Relaxed crystal structures

Ca2Ga2Se2S3 (P-3m1), relaxed in HSE06:
{"group": "P-3m1", "cell": {"a": 3.958, "c": 16.883}, "sites": [["Ca", "2d", "1/3", "2/3", 0.099], ["Ga", "2d", "1/3", "2/3", 0.6804], ["Se", "2d", "1/3", "2/3", 0.3817], ["S", "1a", 0, 0, 0], ["S", "2d", "1/3", "2/3", 0.8098]]}

Ca2Ga2Se2S3 (P1), relaxed in HSE06:
{"group": "P1", "cell": {"a": 8.652, "b": 8.462, "c": 7.76, "alpha": 69.81, "beta": 58.83, "gamma": 83.61}, "sites": [["Ga", "1a", 0.4, 0.8, 0], ["Ga", "1a", 0.5644, 0.1483, 0.0494], ["Ga", "1a", 0.7991, 0.5593, -0.0476], ["Ga", "1a", 0.1985, 0.4095, -0.0267], ["S", "1a", 0.0924, 0.8279, 0.1712], ["S", "1a", 0.6194, 0.013, 0.3145], ["S", "1a", 0.2131, 0.2896, 0.7556], ["S", "1a", 0.9896, 0.7838, 0.6876], ["S", "1a", 0.8926, 0.4255, 0.1948], ["S", "1a", 0.571, 0.0469, 0.8066], ["Se", "1a", 0.5109, 0.62, 0.2182], ["Se", "1a", 0.2541, 0.2348, 0.2578], ["Se", "1a", 0.3967, 0.6676, 0.769], ["Se", "1a", 0.7582, 0.4027, 0.7719], ["Ca", "1a", 0.9009, 0.0584, 0.396], ["Ca", "1a", 0.7329, 0.6803, 0.3743], ["Ca", "1a", 0.1331, 0.5257, 0.4841], ["Ca", "1a", 0.2387, -0.0123, 0.6853]]}

LiCaGaF6 (P-31c), relaxed in HSE06:
{"group": "P-31c", "cell": {"a": 5.102, "c": 9.808}, "sites": [["Li", "2c", "1/3", "2/3", 0.25], ["Ca", "2b", 0, 0, 0], ["Ga", "2d", "2/3", "1/3", 0.25], ["F", "12i", 0.0193, 0.3673, 0.6411]]}
